Relaxed structures: P-3m1 Pr2O3(0001) on Fm-3m AgBr(100)

6 cells of Pr2O3(0001) on 5 of AgBr(100), with [11-20] along [011]; the film is strained by +4.5% and +0.6% in the plane and −3.5% along its normal. The learned potential PET-MAD placed the film on the substrate, for up to three pairs of terminations. DFT then relaxed up to 6 Å on each side of the interface, with the rest of the substrate held and the rest of the film rigid, and the same atoms of each slab alone.

The interface (40 Ag, 40 Br, 54 O and 36 Pr atoms), relaxed in r2SCAN+rVV10:
170
Lattice="4.0586 0 0 0 20.293 0 0 0 53.76" pbc="T T F"
Br 4.055 0.018 7.439
Br 4.055 4.076 7.439
Br 4.055 8.135 7.439
Br 4.055 12.193 7.439
Br 4.055 16.252 7.439
Ag 2.028 2.046 7.737
Ag 2.028 6.104 7.737
Ag 2.028 10.163 7.737
Ag 2.028 14.221 7.737
Ag 2.028 18.28 7.737
Ag 0.006 0.01 10.297
Ag 0.006 4.068 10.297
Ag 0.006 8.127 10.297
Ag 0.006 12.185 10.297
Ag 0.006 16.244 10.297
Br 2.035 2.041 10.512
Br 2.035 6.1 10.512
Br 2.035 10.158 10.512
Br 2.035 14.217 10.512
Br 2.035 18.276 10.512
Br 0 0 13.329
Ag 2.029 2.029 13.329
Br 0 4.059 13.329
Ag 2.029 6.088 13.329
Br 0 8.117 13.329
Ag 2.029 10.146 13.329
Br 0 12.176 13.329
Ag 2.029 14.205 13.329
Br 0 16.234 13.329
Ag 2.029 18.264 13.329
Ag 0 0 16.199
Br 2.029 2.029 16.199
Ag 0 4.059 16.199
Br 2.029 6.088 16.199
Ag 0 8.117 16.199
Br 2.029 10.146 16.199
Ag 0 12.176 16.199
Br 2.029 14.205 16.199
Ag 0 16.234 16.199
Br 2.029 18.264 16.199
Br 0 0 19.069
Ag 2.029 2.029 19.069
Br 0 4.059 19.069
Ag 2.029 6.088 19.069
Br 0 8.117 19.069
Ag 2.029 10.146 19.069
Br 0 12.176 19.069
Ag 2.029 14.205 19.069
Br 0 16.234 19.069
Ag 2.029 18.264 19.069
Ag 0 0 21.939
Br 2.029 2.029 21.939
Ag 0 4.059 21.939
Br 2.029 6.088 21.939
Ag 0 8.117 21.939
Br 2.029 10.146 21.939
Ag 0 12.176 21.939
Br 2.029 14.205 21.939
Ag 0 16.234 21.939
Br 2.029 18.264 21.939
Ag 2.01 1.969 24.721
Ag 2.031 6.012 24.716
Br 3.976 16.163 24.718
Br 4.029 3.988 24.756
Ag 2 14.103 24.825
Ag 2.01 18.249 24.771
Br 0.014 20.206 24.824
Br 0.027 8.117 24.885
Ag 2.042 10.059 25.024
Br 0.012 12.109 25.122
Br 2.155 1.909 27.502
Br 1.87 5.773 27.492
Ag 3.862 16.458 27.491
Br 1.7 14.553 27.736
Br 1.912 18.315 27.673
Ag 3.659 12.495 27.948
Ag 0.026 0.035 27.97
Ag 0.03 3.798 27.986
Ag 4.018 7.671 27.952
Br 2.556 9.956 28.062
O 0.943 3.257 30.148
O 3.42 6.693 30.119
O 3.413 13.25 30.123
O 3.367 20.143 30.165
O 1.106 16.67 30.522
Pr 2.968 2.146 30.722
Pr 1.4 5.566 30.694
Pr 3.125 15.536 30.772
Pr 1.338 19.003 30.814
Pr 1.385 12.235 30.894
O 1.181 9.907 31.044
Pr 3.216 8.805 31.065
O 1.412 0.891 32.249
O 2.969 4.269 32.212
O 1.365 7.349 32.289
O 1.442 14.291 32.255
O 3.135 17.953 32.291
O 3.219 11.28 32.418
Pr 1.25 3.086 33.737
Pr 3.232 6.409 33.744
Pr 1.239 9.974 33.703
Pr 1.264 16.684 33.7
Pr 3.244 20.019 33.735
Pr 3.273 13.262 33.773
O 3.274 8.778 34.18
O 3.27 2.031 34.339
O 3.29 15.61 34.292
O 1.203 5.336 34.394
O 1.246 12.188 34.406
O 1.223 18.941 34.351
O 1.234 3.09 36.125
O 3.263 6.472 36.125
O 1.234 9.854 36.125
O 3.263 13.236 36.125
O 1.234 16.618 36.125
O 3.263 20 36.125
Pr 3.266 2.008 36.724
Pr 1.236 5.39 36.724
Pr 3.266 8.772 36.724
Pr 1.236 12.154 36.724
Pr 3.266 15.536 36.724
Pr 1.236 18.918 36.724
O 1.232 0.845 38.153
O 3.262 4.227 38.153
O 1.232 7.609 38.153
O 3.262 10.991 38.153
O 1.232 14.373 38.153
O 3.262 17.755 38.153
Pr 1.237 3.068 39.577
Pr 3.266 6.45 39.577
Pr 1.237 9.832 39.577
Pr 3.266 13.215 39.577
Pr 1.237 16.597 39.577
Pr 3.266 19.979 39.577
O 3.266 1.985 40.18
O 1.237 5.367 40.18
O 3.266 8.749 40.18
O 1.237 12.131 40.18
O 3.266 15.514 40.18
O 1.237 18.896 40.18
O 1.236 3.06 41.971
O 3.265 6.442 41.971
O 1.236 9.824 41.971
O 3.265 13.206 41.971
O 1.236 16.588 41.971
O 3.265 19.971 41.971
Pr 3.265 1.978 42.611
Pr 1.236 5.36 42.611
Pr 3.265 8.742 42.611
Pr 1.236 12.124 42.611
Pr 3.265 15.507 42.611
Pr 1.236 18.889 42.611
O 1.241 0.792 44.071
O 3.27 4.174 44.071
O 1.241 7.556 44.071
O 3.27 10.939 44.071
O 1.241 14.321 44.071
O 3.27 17.703 44.071
Pr 1.239 2.928 45.589
Pr 3.269 6.31 45.589
Pr 1.239 9.693 45.589
Pr 3.269 13.075 45.589
Pr 1.239 16.457 45.589
Pr 3.269 19.839 45.589
O 3.27 1.847 46.177
O 1.241 5.229 46.177
O 3.27 8.611 46.177
O 1.241 11.993 46.177
O 3.27 15.376 46.177
O 1.241 18.758 46.177

The strained slab of P-3m1 Pr2O3(0001) alone (54 O and 36 Pr atoms), relaxed in r2SCAN+rVV10:
90
Lattice="4.0586 0 0 0 20.293 0 0 0 30.24" pbc="T T F"
O 1.231 3.233 7.241
O 3.26 6.616 7.241
O 1.231 9.998 7.241
O 3.26 13.38 7.241
O 1.231 16.762 7.241
O 3.26 20.144 7.241
Pr 3.26 2.157 7.811
Pr 1.231 5.54 7.811
Pr 3.26 8.922 7.811
Pr 1.231 12.304 7.811
Pr 3.26 15.686 7.811
Pr 1.231 19.068 7.811
O 1.231 0.912 9.285
O 3.261 4.295 9.285
O 1.231 7.677 9.285
O 3.261 11.059 9.285
O 1.231 14.441 9.285
O 3.261 17.823 9.285
Pr 1.231 3.112 10.709
Pr 3.26 6.495 10.709
Pr 1.231 9.877 10.709
Pr 3.26 13.259 10.709
Pr 1.231 16.641 10.709
Pr 3.26 20.023 10.709
O 3.26 2.027 11.312
O 1.231 5.409 11.312
O 3.26 8.791 11.312
O 1.231 12.173 11.312
O 3.26 15.555 11.312
O 1.231 18.938 11.312
O 1.23 3.091 13.091
O 3.259 6.473 13.091
O 1.23 9.855 13.091
O 3.259 13.237 13.091
O 1.23 16.62 13.091
O 3.259 20.002 13.091
Pr 3.262 2.009 13.69
Pr 1.233 5.391 13.69
Pr 3.262 8.773 13.69
Pr 1.233 12.155 13.69
Pr 3.262 15.537 13.69
Pr 1.233 18.92 13.69
O 1.228 0.846 15.12
O 3.258 4.228 15.12
O 1.228 7.61 15.12
O 3.258 10.992 15.12
O 1.228 14.374 15.12
O 3.258 17.757 15.12
Pr 1.233 3.069 16.543
Pr 3.262 6.451 16.543
Pr 1.233 9.834 16.543
Pr 3.262 13.216 16.543
Pr 1.233 16.598 16.543
Pr 3.262 19.98 16.543
O 3.262 1.986 17.146
O 1.233 5.368 17.146
O 3.262 8.751 17.146
O 1.233 12.133 17.146
O 3.262 15.515 17.146
O 1.233 18.897 17.146
O 1.232 3.061 18.937
O 3.262 6.443 18.937
O 1.232 9.825 18.937
O 3.262 13.208 18.937
O 1.232 16.59 18.937
O 3.262 19.972 18.937
Pr 3.261 1.979 19.577
Pr 1.232 5.361 19.577
Pr 3.261 8.743 19.577
Pr 1.232 12.126 19.577
Pr 3.261 15.508 19.577
Pr 1.232 18.89 19.577
O 1.237 0.793 21.038
O 3.266 4.176 21.038
O 1.237 7.558 21.038
O 3.266 10.94 21.038
O 1.237 14.322 21.038
O 3.266 17.704 21.038
Pr 1.236 2.929 22.556
Pr 3.265 6.312 22.556
Pr 1.236 9.694 22.556
Pr 3.265 13.076 22.556
Pr 1.236 16.458 22.556
Pr 3.265 19.84 22.556
O 3.267 1.848 23.144
O 1.237 5.23 23.144
O 3.267 8.613 23.144
O 1.237 11.995 23.144
O 3.267 15.377 23.144
O 1.237 18.759 23.144
